Relaxed surfaces of TlYPt2P2 (P-3m1)

Miller indices refer to the conventional cell with roughly a = 4.0 Å, c = 8.4 Å. A slab's termination, or an adsorbate's site, needn't be the most stable one. Unless it was free, the lattice is the bulk crystal's, which may come from another functional.

A (0001) slab (8 P, 8 Pt, 4 Tl and 4 Y atoms), relaxed in r2SCAN:
24
Lattice="3.984 0 0 0 6.9005 0 0 0 33.5488" pbc="T T F"
Tl 0 6.859 7.953
Pt 0 2.311 10.067
Pt 1.992 5.726 10.103
P 1.992 1.148 10.284
P 0 4.598 10.348
Y 0 0.011 12.202
Y 1.992 3.431 12.206
P 1.992 5.745 14.044
P 0 2.297 14.08
Pt 1.992 1.143 14.343
Pt 0 4.601 14.349
Tl 1.992 3.461 16.76
Tl 0 6.889 16.789
Pt 0 2.307 19.206
Pt 1.992 5.75 19.2
P 1.992 1.153 19.469
P 0 4.606 19.504
Y 0 0.019 21.343
Y 1.992 3.44 21.346
P 1.992 5.753 23.201
P 0 2.303 23.265
Pt 0 4.625 23.445
Pt 1.992 1.139 23.481
Tl 1.992 3.492 25.596

A (0001) slab (4 P, 4 Pt, 2 Tl and 2 Y atoms), relaxed in r2SCAN with the first 4 atoms held:
12
Lattice="3.984 0 0 -1.992 3.4502 0 0 0 31.1374" pbc="T T F"
Tl 0 0 14.363
Pt 0 2.3 16.774
P 1.992 1.15 17.073
Y 0 0 18.925
Pt 0 2.3 7.704
P 1.992 1.15 7.99
Y 0 0 9.804
P 0 2.3 11.733
Pt 1.992 1.15 11.963
P 0 2.3 20.851
Pt 1.992 1.15 21.054
Tl 0 0 23.215
